Relaxed structures: F-43m CuI(111)A on R3m MoS2(0001)

4 cells of CuI(111)A on 7 of MoS2(0001), with [1-10] along [41-50]; the film is strained by −0.7% and −0.7% in the plane and +0.8% along its normal. The learned potential PET-MAD placed the film on the substrate, for up to three pairs of terminations. DFT then relaxed up to 6 Å on each side of the interface, with the rest of the substrate held and the rest of the film rigid, and the same atoms of each slab alone.

The interface (28 Cu, 28 I, 28 Mo and 56 S atoms), relaxed in r2SCAN+rVV10:
140
Lattice="-1.5888 8.2555 0 -6.3551 -5.5037 0 0 0 60.48" pbc="T T F"
S -6.357 -1.825 7.313
S -3.18 -1.825 7.313
S -4.768 0.927 7.313
S -1.591 0.926 7.313
S -6.357 3.678 7.313
S -3.18 3.678 7.313
S -1.591 6.43 7.313
Mo -4.769 -2.743 8.867
Mo -6.358 0.008 8.867
Mo -3.18 0.008 8.867
Mo -0.003 0.009 8.867
Mo -4.769 2.76 8.867
Mo -1.591 2.76 8.867
Mo -3.18 5.512 8.867
S -6.357 -1.824 10.421
S -3.18 -1.824 10.421
S -4.768 0.928 10.421
S -1.591 0.928 10.421
S -6.357 3.679 10.421
S -3.179 3.679 10.421
S -1.591 6.431 10.421
S -4.766 -2.752 13.456
S -6.355 0 13.456
S -3.178 0 13.456
S 0 0 13.456
S -4.766 2.752 13.456
S -1.589 2.752 13.456
S -3.178 5.504 13.456
Mo -6.355 -3.669 15.011
Mo -4.766 -0.917 15.011
Mo -1.589 -0.917 15.011
Mo -6.355 1.835 15.011
Mo -3.178 1.835 15.011
Mo -4.766 4.586 15.011
Mo -1.589 4.586 15.011
S -4.766 -2.752 16.566
S -6.355 0 16.566
S -3.178 0 16.566
S 0 0 16.566
S -4.766 2.752 16.566
S -1.589 2.752 16.566
S -3.178 5.504 16.566
S -6.355 -3.669 19.659
S -4.766 -0.917 19.659
S -1.589 -0.917 19.659
S -6.355 1.835 19.659
S -3.178 1.835 19.659
S -4.766 4.586 19.659
S -1.589 4.586 19.659
Mo -6.355 -1.835 21.213
Mo -3.178 -1.835 21.213
Mo -4.766 0.917 21.213
Mo -1.589 0.917 21.213
Mo -6.355 3.669 21.213
Mo -3.178 3.669 21.213
Mo -1.589 6.421 21.213
S -6.355 -3.669 22.768
S -4.766 -0.917 22.768
S -1.589 -0.917 22.768
S -6.355 1.835 22.768
S -3.178 1.835 22.768
S -4.766 4.586 22.768
S -1.589 4.586 22.768
S -6.351 -1.857 25.806
S -3.175 -1.854 25.79
S -4.773 0.908 25.787
S -1.574 0.914 25.801
S -6.354 3.652 25.82
S -3.174 3.654 25.815
S -1.589 6.418 25.803
Mo -6.357 -0.016 27.346
Mo -3.176 -0.009 27.329
Mo -4.755 -2.769 27.361
Mo -4.765 2.733 27.36
Mo -1.586 2.741 27.367
Mo -3.173 5.495 27.352
Mo -1.588 8.242 27.373
S -6.339 -1.85 28.908
S -3.163 -1.827 28.885
S -4.766 0.885 28.882
S -1.606 0.907 28.905
S -3.191 3.667 28.938
S -1.587 6.404 28.918
S -6.339 3.643 28.953
Cu -6.08 3.482 31.209
Cu -3.436 3.807 31.186
Cu -2.84 6.164 32.049
I -3.748 -2.435 32.237
I -0.523 0.337 32.229
I -4.468 1.671 32.214
I -1.109 4.361 32.229
Cu -3.668 -2.443 34.808
Cu -0.466 0.3 34.79
Cu -4.455 1.742 34.767
Cu -1.293 4.454 34.778
I -6.056 -2.9 35.71
I -2.876 -0.13 35.685
I -6.824 1.227 35.706
I -3.655 4 35.711
Cu -6.044 -2.892 38.281
Cu -2.866 -0.14 38.281
Cu -6.838 1.236 38.281
Cu -3.661 3.987 38.281
I -5.248 -0.599 39.174
I -2.07 2.152 39.174
I -6.042 3.528 39.174
I -2.865 6.28 39.174
Cu -5.249 -0.599 41.763
Cu -2.072 2.153 41.763
Cu -6.044 3.529 41.763
Cu -2.866 6.281 41.763
I -3.659 -2.434 42.656
I -0.482 0.318 42.656
I -4.454 1.694 42.656
I -1.276 4.446 42.656
Cu -3.661 -2.434 45.245
Cu -0.483 0.318 45.245
Cu -4.455 1.694 45.245
Cu -1.278 4.446 45.245
I -6.042 -2.893 46.138
I -2.865 -0.141 46.138
I -6.837 1.235 46.138
I -3.659 3.987 46.138
Cu -6.044 -2.892 48.727
Cu -2.866 -0.14 48.727
Cu -6.838 1.236 48.727
Cu -3.661 3.987 48.727
I -5.25 -0.599 49.552
I -2.066 2.145 49.597
I -6.054 3.527 49.598
I -2.863 6.289 49.599
Cu -5.248 -0.598 52.105
Cu -2.043 2.12 52.222
Cu -6.067 3.518 52.226
Cu -3.652 3.985 52.188
Cu -2.856 6.309 52.225
I -0.476 0.314 53.136
I -3.696 -2.395 53.158
I -4.471 1.637 53.161
I -1.224 4.449 53.168

The strained slab of F-43m CuI(111)A alone (28 Cu and 28 I atoms), relaxed in r2SCAN+rVV10:
56
Lattice="-1.5888 8.2555 0 -6.3551 -5.5037 0 0 0 34.56" pbc="T T F"
I -4.21 1.307 6.711
I -0.915 4.167 6.71
I -0.327 0.186 6.872
I -3.511 -2.555 6.95
Cu -5.771 3.23 7.24
Cu -2.56 6.01 7.262
Cu -3.301 3.597 7.549
Cu -4.486 1.872 9.199
Cu -1.446 4.506 9.202
Cu -0.477 0.29 9.434
Cu -3.792 -2.297 9.517
I -6.812 1.2 10.339
I -6.152 -2.861 10.362
I -2.897 -0.039 10.364
I -3.731 4.063 10.395
Cu -6.047 -2.902 12.949
Cu -2.869 -0.15 12.949
Cu -6.841 1.226 12.949
Cu -3.664 3.978 12.949
I -5.251 -0.609 13.841
I -2.074 2.143 13.841
I -6.045 3.519 13.841
I -2.868 6.271 13.841
Cu -5.253 -0.608 16.431
Cu -2.075 2.143 16.431
Cu -6.047 3.519 16.431
Cu -2.869 6.271 16.431
I -3.662 -2.443 17.324
I -0.485 0.308 17.324
I -4.457 1.684 17.324
I -1.279 4.436 17.324
Cu -3.664 -2.443 19.913
Cu -0.486 0.309 19.913
Cu -4.458 1.685 19.913
Cu -1.281 4.437 19.913
I -6.045 -2.902 20.806
I -2.868 -0.15 20.806
I -6.84 1.226 20.806
I -3.662 3.978 20.806
Cu -6.047 -2.902 23.395
Cu -2.869 -0.15 23.395
Cu -6.841 1.226 23.395
Cu -3.664 3.978 23.395
I -5.253 -0.609 24.22
I -2.069 2.136 24.265
I -6.057 3.517 24.266
I -2.866 6.279 24.266
Cu -5.251 -0.608 26.773
Cu -2.046 2.11 26.89
Cu -6.07 3.509 26.894
Cu -3.655 3.976 26.856
Cu -2.859 6.299 26.893
I -3.7 -2.405 27.825
I -0.479 0.304 27.804
I -4.474 1.627 27.829
I -1.227 4.44 27.836

The interface (28 Cu, 28 I, 28 Mo and 56 S atoms), relaxed in r2SCAN+rVV10:
140
Lattice="-1.5888 8.2555 0 -6.3551 -5.5037 0 0 0 64" pbc="T T F"
S -6.357 -1.825 7.477
S -3.18 -1.825 7.477
S -4.768 0.927 7.477
S -1.591 0.926 7.477
S -6.357 3.678 7.477
S -3.18 3.678 7.477
S -1.591 6.43 7.477
Mo -4.769 -2.743 9.032
Mo -6.358 0.008 9.032
Mo -3.18 0.008 9.032
Mo -0.003 0.009 9.032
Mo -4.769 2.76 9.032
Mo -1.591 2.76 9.032
Mo -3.18 5.512 9.032
S -6.357 -1.824 10.586
S -3.18 -1.824 10.586
S -4.768 0.928 10.586
S -1.591 0.928 10.586
S -6.357 3.679 10.586
S -3.179 3.679 10.586
S -1.591 6.431 10.586
S -4.766 -2.752 13.621
S -6.355 0 13.621
S -3.178 0 13.621
S 0 0 13.621
S -4.766 2.752 13.621
S -1.589 2.752 13.621
S -3.178 5.504 13.621
Mo -6.355 -3.669 15.175
Mo -4.766 -0.917 15.175
Mo -1.589 -0.917 15.175
Mo -6.355 1.835 15.175
Mo -3.178 1.835 15.175
Mo -4.766 4.586 15.175
Mo -1.589 4.586 15.175
S -4.766 -2.752 16.73
S -6.355 0 16.73
S -3.178 0 16.73
S 0 0 16.73
S -4.766 2.752 16.73
S -1.589 2.752 16.73
S -3.178 5.504 16.73
S -6.355 -3.669 19.823
S -4.766 -0.917 19.823
S -1.589 -0.917 19.823
S -6.355 1.835 19.823
S -3.178 1.835 19.823
S -4.766 4.586 19.823
S -1.589 4.586 19.823
Mo -6.355 -1.835 21.378
Mo -3.178 -1.835 21.378
Mo -4.766 0.917 21.378
Mo -1.589 0.917 21.378
Mo -6.355 3.669 21.378
Mo -3.178 3.669 21.378
Mo -1.589 6.421 21.378
S -6.355 -3.669 22.933
S -4.766 -0.917 22.933
S -1.589 -0.917 22.933
S -6.355 1.835 22.933
S -3.178 1.835 22.933
S -4.766 4.586 22.933
S -1.589 4.586 22.933
S -6.367 -1.829 25.974
S -3.189 -1.833 25.977
S -4.777 0.923 25.973
S -1.601 0.923 25.975
S -6.367 3.674 25.976
S -3.187 3.676 25.978
S -1.604 6.428 25.977
Mo -4.778 -2.748 27.529
Mo -6.368 0.008 27.524
Mo -3.191 0.003 27.526
Mo -0.013 0.006 27.53
Mo -4.776 2.756 27.526
Mo -1.6 2.757 27.529
Mo -3.19 5.508 27.534
S -6.367 -1.82 29.073
S -3.192 -1.829 29.087
S -4.779 0.922 29.082
S -1.607 0.919 29.077
S -6.362 3.672 29.079
S -3.188 3.673 29.087
S -1.599 6.428 29.086
I -6.4 -3.529 32.202
Cu -6.527 -3.542 34.615
I -5.711 -1.204 35.412
I -3.354 5.601 35.441
I -2.542 1.495 35.558
I -6.534 2.869 35.572
Cu -3.344 -0.818 36.353
Cu -7.334 0.557 36.363
Cu -4.14 3.336 36.392
Cu -5.5 -0.598 37.897
Cu -3.12 6.28 37.94
Cu -2.387 2.159 38.018
Cu -6.243 3.498 38.024
I -3.938 -2.506 39.054
I -0.76 0.246 39.054
I -4.732 1.622 39.054
I -1.554 4.374 39.054
Cu -3.939 -2.505 41.643
Cu -0.761 0.247 41.643
Cu -4.733 1.623 41.643
Cu -1.556 4.374 41.643
I -6.321 -2.964 42.536
I -3.143 -0.212 42.536
I -7.115 1.164 42.536
I -3.938 3.915 42.536
Cu -6.322 -2.964 45.125
Cu -3.145 -0.212 45.125
Cu -7.117 1.164 45.125
Cu -3.939 3.916 45.125
I -5.526 -0.671 46.018
I -2.349 2.081 46.018
I -6.321 3.457 46.018
I -3.143 6.209 46.018
Cu -5.528 -0.671 48.608
Cu -2.35 2.081 48.608
Cu -6.322 3.457 48.608
Cu -3.145 6.209 48.608
I -3.938 -2.506 49.5
I -0.76 0.246 49.5
I -4.732 1.622 49.5
I -1.554 4.374 49.5
Cu -3.935 -2.51 52.131
Cu -0.735 0.216 52.079
Cu -4.763 1.61 52.079
Cu -1.54 4.405 52.078
I -6.349 -2.973 52.939
I -3.131 -0.188 52.943
I -3.916 3.889 52.938
I -7.113 1.161 52.975
Cu -5.405 -2.799 55.312
Cu -3.445 -1.098 55.316
Cu -4.546 4.605 55.31
Cu -7.109 1.155 55.541
I -5.571 -0.626 56.6
I -6.343 3.381 56.602
I -3.07 6.208 56.592

The strained slab of F-43m CuI(111)A alone (28 Cu and 28 I atoms), relaxed in r2SCAN+rVV10:
56
Lattice="-1.5888 8.2555 0 -6.3551 -5.5037 0 0 0 38.4" pbc="T T F"
I -6.518 -2.623 6.941
Cu -6.744 -2.321 9.325
I -5.124 -4.227 10.283
I -2 -1.416 10.315
I -5.978 -0.089 10.423
I -2.727 2.699 10.413
Cu -3.583 0.411 11.232
Cu -7.56 1.793 11.232
Cu -4.362 4.535 11.19
Cu -6.243 3.507 12.756
Cu -3.072 6.243 12.797
Cu -5.424 -0.584 12.871
Cu -2.327 2.099 12.868
I -3.91 -2.417 13.905
I -0.732 0.335 13.905
I -4.704 1.711 13.905
I -1.527 4.463 13.905
Cu -3.911 -2.416 16.495
Cu -0.734 0.336 16.495
Cu -4.706 1.711 16.495
Cu -1.528 4.463 16.495
I -6.293 -2.875 17.387
I -3.116 -0.124 17.387
I -7.088 1.252 17.387
I -3.91 4.004 17.387
Cu -6.295 -2.875 19.977
Cu -3.117 -0.123 19.977
Cu -7.089 1.253 19.977
Cu -3.911 4.005 19.977
I -5.499 -0.582 20.869
I -2.321 2.17 20.869
I -6.293 3.546 20.869
I -3.116 6.298 20.869
Cu -5.5 -0.582 23.459
Cu -2.323 2.17 23.459
Cu -6.295 3.546 23.459
Cu -3.117 6.298 23.459
I -3.91 -2.417 24.352
I -0.732 0.335 24.352
I -4.704 1.711 24.352
I -1.527 4.463 24.352
Cu -0.708 0.305 26.931
Cu -4.736 1.699 26.93
Cu -1.512 4.494 26.93
Cu -3.907 -2.421 26.983
I -6.321 -2.884 27.791
I -3.104 -0.099 27.794
I -7.085 1.25 27.826
I -3.889 3.978 27.79
Cu -5.378 -2.71 30.163
Cu -3.418 -1.009 30.167
Cu -4.518 4.694 30.161
Cu -7.081 1.244 30.393
I -3.042 6.297 31.443
I -5.543 -0.537 31.451
I -6.315 3.47 31.454
